Relaxed structures: Fm-3m NaBr(100) on R-3m GaGeTe(0001)

5 cells of NaBr(100) on 6 of GaGeTe(0001), with [011] along [1-210]; the film is strained by +1.1% and −2.7% in the plane and +0.5% along its normal. The learned potential PET-MAD placed the film on the substrate, for up to three pairs of terminations. DFT then relaxed up to 6 Å on each side of the interface, with the rest of the substrate held and the rest of the film rigid, and the same atoms of each slab alone.

The interface (35 Br, 24 Ga, 24 Ge, 35 Na and 24 Te atoms), relaxed in r2SCAN+rVV10:
142
Lattice="4.0539 0 0 0 21.0645 0 0 0 56" pbc="T T F"
Te 0.008 0.002 7.316
Te 2.035 3.513 7.316
Te 0.008 7.024 7.316
Te 2.035 10.535 7.316
Te 0.008 14.045 7.316
Te 2.035 17.556 7.316
Ga 2.033 1.173 8.573
Ga 0.006 4.684 8.573
Ga 2.033 8.194 8.573
Ga 0.006 11.705 8.573
Ga 2.033 15.216 8.573
Ga 0.006 18.727 8.573
Ge 2.028 1.17 10.996
Ge 0.001 4.681 10.996
Ge 2.028 8.192 10.996
Ge 0.001 11.702 10.996
Ge 2.028 15.213 10.996
Ge 0.001 18.724 10.996
Ge 0 2.341 11.808
Ge 2.027 5.851 11.808
Ge 0 9.362 11.808
Ge 2.027 12.873 11.808
Ge 0 16.384 11.808
Ge 2.027 19.894 11.808
Ga 0 2.341 14.232
Ga 2.027 5.851 14.232
Ga 0 9.362 14.232
Ga 2.027 12.873 14.232
Ga 0 16.384 14.232
Ga 2.027 19.894 14.232
Te 0 0 15.492
Te 2.027 3.511 15.492
Te 0 7.021 15.492
Te 2.027 10.532 15.492
Te 0 14.043 15.492
Te 2.027 17.554 15.492
Te 0 2.341 19.058
Te 2.027 5.851 19.058
Te 0 9.362 19.058
Te 2.027 12.873 19.058
Te 0 16.384 19.058
Te 2.027 19.894 19.058
Ga 0 0 20.318
Ga 2.027 3.511 20.318
Ga 0 7.021 20.318
Ga 2.027 10.532 20.318
Ga 0 14.043 20.318
Ga 2.027 17.554 20.318
Ge 0 0 22.742
Ge 2.027 3.511 22.742
Ge 0 7.021 22.742
Ge 2.027 10.532 22.742
Ge 0 14.043 22.742
Ge 2.027 17.554 22.742
Ge 2.026 8.192 23.537
Ge 0 11.708 23.531
Ge 2.026 15.212 23.526
Ge 0 18.727 23.547
Ge 2.026 1.169 23.552
Ge 0 4.685 23.555
Ga 0.001 11.73 25.948
Ga 2.026 15.206 25.94
Ga 2.026 1.17 25.989
Ga 0.001 4.697 25.992
Ga 2.024 8.209 25.959
Ga 0.001 18.721 25.977
Te 4.052 2.35 27.247
Te 4.05 9.396 27.195
Te 2.03 12.878 27.219
Te 4.052 16.363 27.197
Te 2.029 5.88 27.252
Te 2.029 19.881 27.252
Br 0.09 0.277 30.807
Br 0.092 4.471 30.809
Br 0.086 12.907 30.82
Na 2.118 2.375 30.918
Na 2.122 6.561 30.926
Br 0.099 8.661 30.931
Br 0.097 17.154 30.927
Na 2.119 19.252 30.925
Na 2.12 10.786 30.955
Na 2.12 15.029 30.953
Na 0.093 0.272 33.808
Br 2.12 2.374 33.838
Na 0.095 4.476 33.809
Na 0.095 8.68 33.848
Na 0.092 12.907 33.815
Na 0.093 17.134 33.846
Br 2.122 6.568 33.857
Br 2.12 10.803 33.859
Br 2.119 15.012 33.858
Br 2.12 19.244 33.856
Br 0.094 0.268 36.8
Na 2.121 2.375 36.8
Br 0.094 4.481 36.8
Na 2.121 6.587 36.8
Br 0.094 8.694 36.8
Na 2.121 10.8 36.8
Br 0.094 12.907 36.8
Na 2.121 15.013 36.8
Br 0.094 17.12 36.8
Na 2.121 19.226 36.8
Na 0.094 0.268 39.76
Br 2.121 2.375 39.76
Na 0.094 4.481 39.76
Br 2.121 6.587 39.76
Na 0.094 8.694 39.76
Br 2.121 10.8 39.76
Na 0.094 12.907 39.76
Br 2.121 15.013 39.76
Na 0.094 17.12 39.76
Br 2.121 19.226 39.76
Br 0.094 0.268 42.719
Na 2.121 2.375 42.719
Br 0.094 4.481 42.719
Na 2.121 6.587 42.719
Br 0.094 8.694 42.719
Na 2.121 10.8 42.719
Br 0.094 12.907 42.719
Na 2.121 15.013 42.719
Br 0.094 17.12 42.719
Na 2.121 19.226 42.719
Na 0.102 0.27 45.699
Br 2.122 2.372 45.66
Na 0.102 4.483 45.699
Br 2.122 6.585 45.66
Na 0.102 8.696 45.699
Br 2.122 10.798 45.66
Na 0.102 12.909 45.699
Br 2.122 15.011 45.66
Na 0.102 17.122 45.699
Br 2.122 19.224 45.66
Na 2.124 2.372 48.566
Na 2.124 6.585 48.566
Na 2.124 10.798 48.566
Na 2.124 15.011 48.566
Na 2.124 19.224 48.566
Br 0.096 0.264 48.7
Br 0.096 4.476 48.7
Br 0.096 8.689 48.7
Br 0.096 12.902 48.7
Br 0.096 17.115 48.7

The strained slab of Fm-3m NaBr(100) alone (35 Br and 35 Na atoms), relaxed in r2SCAN+rVV10:
70
Lattice="4.0539 0 0 0 21.0645 0 0 0 32" pbc="T T F"
Br 0.101 0.269 7.064
Br 0.102 4.482 7.065
Br 0.101 8.694 7.061
Br 0.099 12.907 7.064
Br 0.1 17.121 7.062
Na 2.13 2.377 7.21
Na 2.129 6.589 7.201
Na 2.129 10.803 7.198
Na 2.129 15.015 7.2
Na 2.124 19.231 7.199
Na 0.097 4.482 10.05
Na 0.096 17.12 10.049
Na 0.095 0.271 10.052
Br 2.123 2.375 10.095
Br 2.124 6.588 10.097
Na 0.095 8.693 10.052
Br 2.12 10.798 10.098
Na 0.095 12.905 10.053
Br 2.125 15.013 10.095
Br 2.121 19.227 10.097
Br 0.097 0.27 13.038
Na 2.124 2.376 13.038
Br 0.097 4.483 13.038
Na 2.124 6.589 13.038
Br 0.097 8.696 13.038
Na 2.124 10.802 13.038
Br 0.097 12.908 13.038
Na 2.124 15.015 13.038
Br 0.097 17.121 13.038
Na 2.124 19.228 13.038
Na 0.097 0.27 15.998
Br 2.124 2.376 15.998
Na 0.097 4.483 15.998
Br 2.124 6.589 15.998
Na 0.097 8.696 15.998
Br 2.124 10.802 15.998
Na 0.097 12.908 15.998
Br 2.124 15.015 15.998
Na 0.097 17.121 15.998
Br 2.124 19.228 15.998
Br 0.097 0.27 18.957
Na 2.124 2.376 18.957
Br 0.097 4.483 18.957
Na 2.124 6.589 18.957
Br 0.097 8.696 18.957
Na 2.124 10.802 18.957
Br 0.097 12.908 18.957
Na 2.124 15.015 18.957
Br 0.097 17.121 18.957
Na 2.124 19.228 18.957
Na 0.105 0.272 21.937
Br 2.124 2.373 21.898
Na 0.105 4.485 21.937
Br 2.124 6.586 21.898
Na 0.105 8.698 21.937
Br 2.124 10.799 21.898
Na 0.105 12.911 21.937
Br 2.124 15.012 21.898
Na 0.105 17.124 21.937
Br 2.124 19.225 21.898
Na 2.127 2.373 24.804
Na 2.127 6.586 24.804
Na 2.127 10.799 24.804
Na 2.127 15.012 24.804
Na 2.127 19.225 24.804
Br 0.099 0.265 24.939
Br 0.099 4.478 24.939
Br 0.099 8.691 24.939
Br 0.099 12.904 24.939
Br 0.099 17.117 24.939
